Relaxed structures: Pnnm FeP2(101) on R-3m NaInSe2(10-14)

2 cells of FeP2(101) on 2 of NaInSe2(10-14), with [1-1-1] along [1-210]; the film is strained by +4.3% and +0.2% in the plane and −0.5% along its normal. The learned potential PET-MAD placed the film on the substrate, for up to three pairs of terminations. DFT then relaxed up to 6 Å on each side of the interface, with the rest of the substrate held and the rest of the film rigid, and the same atoms of each slab alone.

The interface (40 Fe, 16 In, 16 Na, 80 P and 32 Se atoms), relaxed in r2SCAN+rVV10:
184
Lattice="7.959 0 0 0 8.2879 0 0 0 57.6" pbc="T T F"
Se 0.006 5.413 6.612
Se 3.986 5.413 6.612
Na 1.995 3.137 6.824
Na 5.975 3.137 6.824
Se 3.978 0.827 6.94
Se 7.958 0.827 6.94
In 1.994 7.156 7.109
In 5.974 7.156 7.109
Na 0 5.081 9.644
Na 3.98 5.081 9.644
In 0 0.967 9.703
In 3.98 0.967 9.703
Se 1.99 2.865 9.809
Se 5.97 2.865 9.809
Se 1.989 7.309 9.759
Se 5.969 7.309 9.759
Se 0 0.954 12.491
Se 3.98 0.954 12.491
In 1.99 2.878 12.589
In 5.969 2.878 12.589
Na 1.99 7.022 12.589
Na 5.969 7.022 12.589
Se 0 4.801 12.688
Se 3.98 4.801 12.688
Se 1.99 2.865 15.359
Se 5.969 2.865 15.359
Na 0 0.645 15.458
Na 3.98 0.645 15.458
In 0 4.789 15.458
In 3.98 4.789 15.458
Se 1.99 6.712 15.556
Se 5.969 6.712 15.556
Se 0 4.776 18.227
Se 3.98 4.776 18.227
Na 1.99 2.556 18.326
Na 5.969 2.556 18.326
In 1.99 6.699 18.326
In 5.969 6.699 18.326
Se 0 0.335 18.425
Se 3.98 0.335 18.425
Se 1.99 6.687 21.095
Se 5.969 6.687 21.095
In 0 0.322 21.194
In 3.98 0.322 21.194
Na 0 4.466 21.194
Na 3.98 4.466 21.194
Se 1.99 2.246 21.293
Se 5.969 2.246 21.293
Se 4.001 0.28 23.928
Se 7.924 0.297 23.937
In 1.995 2.175 24.077
In 5.954 2.218 24.054
Na 1.972 6.375 24.133
Na 5.979 6.352 24.133
Se 3.983 4.145 24.153
Se 7.947 4.117 24.165
Na 7.866 0.049 26.804
Se 1.967 2.1 26.807
Na 3.909 8.274 26.809
In 3.899 4.183 26.873
In 7.931 4.161 26.888
Se 5.814 2.21 26.993
Se 1.826 6.216 27.11
Se 5.951 6.071 27.17
P 0.21 3.336 29.309
P 3.184 4.346 29.323
P 7.026 0.218 29.576
Fe 2.22 6.4 29.618
P 4.16 7.345 29.56
Fe 6.187 2.216 29.668
Fe 2.182 2.306 29.682
Fe 6.136 6.467 29.683
P 1.297 0.242 29.913
P 4.179 1.324 29.959
P 5.267 4.356 30.025
P 0.217 5.448 29.996
P 7.257 2.327 31.584
P 2.248 3.365 31.571
P 3.283 6.454 31.64
P 6.234 7.514 31.672
Fe 1.286 1.289 31.989
Fe 5.267 1.306 32.008
Fe 1.313 5.472 32.002
Fe 5.299 5.455 32.021
P 3.283 0.326 32.407
P 4.349 3.378 32.397
P 7.286 4.471 32.391
P 0.395 7.524 32.413
P 1.324 2.382 33.946
P 6.345 1.317 33.96
P 2.363 5.448 33.979
P 5.293 6.52 33.988
Fe 0.389 0.314 34.364
Fe 4.366 0.317 34.365
Fe 0.387 4.461 34.365
Fe 4.368 4.458 34.364
P 3.421 2.405 34.767
P 6.361 3.454 34.764
P 7.401 6.548 34.767
P 2.381 7.598 34.764
P 5.427 0.353 36.325
P 0.408 1.41 36.319
P 1.448 4.497 36.325
P 4.387 5.554 36.319
Fe 3.441 3.492 36.725
Fe 7.418 3.495 36.726
Fe 3.439 7.639 36.726
Fe 7.42 7.636 36.725
P 2.494 1.439 37.128
P 5.433 2.489 37.125
P 6.473 5.583 37.128
P 1.454 6.633 37.125
P 7.44 0.445 38.68
P 0.52 3.531 38.686
P 3.46 4.589 38.68
P 4.5 7.675 38.686
Fe 2.514 2.527 39.086
Fe 6.491 2.53 39.087
Fe 2.512 6.674 39.087
Fe 6.493 6.67 39.086
P 1.567 0.473 39.489
P 4.506 1.523 39.486
P 5.546 4.617 39.489
P 0.527 5.667 39.486
P 7.552 2.566 41.047
P 2.533 3.623 41.041
P 3.572 6.71 41.047
P 6.512 7.767 41.041
Fe 1.587 1.561 41.447
Fe 5.564 1.564 41.448
Fe 1.584 5.708 41.448
Fe 5.566 5.705 41.447
P 3.579 0.558 41.847
P 7.558 4.702 41.847
P 4.619 3.652 41.85
P 0.639 7.796 41.85
P 6.625 1.6 43.408
P 1.606 2.658 43.402
P 2.645 5.744 43.408
P 5.585 6.802 43.402
Fe 0.659 0.596 43.808
Fe 4.637 0.599 43.809
Fe 0.657 4.742 43.809
Fe 4.639 4.739 43.808
P 3.692 2.686 44.211
P 6.631 3.736 44.208
P 7.671 6.83 44.211
P 2.652 7.88 44.208
P 5.698 0.634 45.769
P 0.678 1.692 45.763
P 1.718 4.779 45.769
P 4.658 5.836 45.763
Fe 3.712 3.774 46.169
Fe 7.689 3.777 46.17
Fe 3.709 7.921 46.17
Fe 7.691 7.918 46.169
P 2.764 1.721 46.572
P 5.704 2.77 46.569
P 6.744 5.865 46.572
P 1.725 6.914 46.569
P 7.722 0.739 48.113
P 0.833 3.801 48.117
P 3.742 4.883 48.113
P 4.813 7.945 48.117
Fe 2.826 2.83 48.5
Fe 6.817 2.817 48.494
Fe 2.838 6.961 48.494
Fe 6.806 6.974 48.5
P 1.88 0.76 48.879
P 4.835 1.81 48.883
P 5.86 4.904 48.879
P 0.855 5.954 48.883
P 7.887 2.822 50.628
P 2.828 3.898 50.618
P 3.908 6.966 50.628
P 6.807 8.042 50.618
Fe 1.953 1.784 50.766
Fe 5.863 1.884 50.766
Fe 5.933 5.928 50.766
Fe 1.884 6.028 50.766
P 3.93 0.924 51.101
P 5.046 3.919 51.083
P 7.909 5.068 51.101
P 1.067 8.063 51.083

The strained slab of Pnnm FeP2(101) alone (40 Fe and 80 P atoms), relaxed in r2SCAN+rVV10:
120
Lattice="7.959 0 0 0 8.2879 0 0 0 35.84" pbc="T T F"
P 7.089 0.303 7.046
P 0.236 3.291 7.042
P 3.109 4.447 7.046
P 4.216 7.435 7.043
Fe 6.27 2.305 7.356
Fe 2.213 2.426 7.375
Fe 2.291 6.449 7.356
Fe 6.193 6.571 7.375
P 1.332 0.317 7.553
P 4.235 1.384 7.564
P 5.312 4.461 7.553
P 0.256 5.528 7.564
P 7.294 2.346 9.27
P 2.269 3.424 9.283
P 3.314 6.49 9.27
P 6.248 7.568 9.283
Fe 1.321 1.325 9.653
Fe 5.286 1.346 9.658
Fe 1.307 5.49 9.658
Fe 5.301 5.47 9.653
P 3.319 0.351 10.053
P 4.382 3.422 10.056
P 7.298 4.495 10.053
P 0.403 7.566 10.057
P 6.372 1.357 11.616
P 1.357 2.417 11.613
P 2.393 5.501 11.617
P 5.337 6.561 11.613
Fe 0.423 0.355 12.019
Fe 4.4 0.358 12.02
Fe 0.421 4.502 12.02
Fe 4.402 4.499 12.019
P 3.455 2.446 12.422
P 6.395 3.496 12.419
P 7.435 6.59 12.422
P 2.415 7.64 12.419
P 5.461 0.394 13.98
P 0.442 1.452 13.974
P 1.482 4.538 13.98
P 4.421 5.596 13.974
Fe 3.475 3.534 14.38
Fe 7.452 3.537 14.381
Fe 3.473 7.681 14.381
Fe 7.455 7.678 14.38
P 2.528 1.481 14.783
P 5.468 2.53 14.78
P 6.507 5.625 14.783
P 1.488 6.674 14.78
P 7.474 0.486 16.335
P 0.554 3.573 16.341
P 3.494 4.63 16.335
P 4.534 7.717 16.341
Fe 2.548 2.568 16.741
Fe 6.525 2.571 16.742
Fe 2.546 6.715 16.742
Fe 6.527 6.712 16.741
P 1.601 0.515 17.144
P 4.54 1.565 17.141
P 5.58 4.659 17.144
P 0.561 5.709 17.141
P 7.586 2.607 18.702
P 2.567 3.665 18.696
P 3.607 6.751 18.702
P 6.546 7.809 18.696
Fe 1.621 1.603 19.102
Fe 5.598 1.606 19.103
Fe 1.619 5.75 19.103
Fe 5.6 5.747 19.102
P 3.613 0.599 19.502
P 4.653 3.693 19.505
P 7.593 4.743 19.502
P 0.673 7.837 19.505
P 6.659 1.642 21.063
P 1.64 2.699 21.056
P 2.679 5.786 21.063
P 5.619 6.843 21.056
Fe 0.694 0.637 21.463
Fe 4.671 0.64 21.464
Fe 0.691 4.784 21.464
Fe 4.673 4.781 21.463
P 3.726 2.728 21.866
P 6.665 3.778 21.863
P 7.705 6.872 21.866
P 2.686 7.921 21.863
P 5.732 0.676 23.424
P 0.713 1.734 23.417
P 1.752 4.82 23.424
P 4.692 5.878 23.417
Fe 3.746 3.816 23.824
Fe 7.723 3.819 23.825
Fe 3.744 7.963 23.825
Fe 7.725 7.96 23.824
P 2.799 1.762 24.227
P 5.738 2.812 24.224
P 6.778 5.906 24.227
P 1.759 6.956 24.224
P 7.756 0.78 25.768
P 0.867 3.843 25.772
P 3.777 4.924 25.768
P 4.847 7.987 25.772
Fe 6.852 2.859 26.149
Fe 2.872 7.003 26.149
Fe 2.861 2.871 26.155
Fe 6.84 7.015 26.155
P 1.914 0.802 26.534
P 4.869 1.852 26.537
P 5.894 4.946 26.534
P 0.889 5.996 26.537
P 7.921 2.864 28.283
P 2.862 3.94 28.273
P 3.942 7.008 28.283
P 6.841 8.084 28.273
Fe 1.987 1.826 28.42
Fe 5.898 1.925 28.42
Fe 5.967 5.97 28.42
Fe 1.918 6.069 28.42
P 5.08 3.961 28.737
P 1.101 8.105 28.737
P 3.964 0.966 28.756
P 7.943 5.11 28.756
